Relaxed structures from a DFT study of gaseous AlO2; name: aluminium dioxide

They can include metastable forms and fragments. An ion may have rearranged or come apart. Learned potentials proposed many of the starting structures.

The neutral form of AlO2 (1 Al and 2 O atoms, doublet), relaxed in ωB97X-D3(BJ):
3
pbc="F F F"
Al -0.038 0.012 0.023
O -1.349 0.436 0.824
O 1.387 -0.448 -0.847

The cation of AlO2 (1 Al and 2 O atoms, charge +1, singlet), relaxed in ωB97X-D3(BJ):
3
pbc="F F F"
Al -0.562 0.192 -0.942
O -0.266 0.071 0.831
O 0.828 -0.263 0.111

The anion of AlO2 (1 Al and 2 O atoms, charge -1, singlet), relaxed in ωB97X-D3(BJ):
3
pbc="F F F"
Al 0 0 -0.001
O -1.35 0.427 0.807
O 1.35 -0.427 -0.807
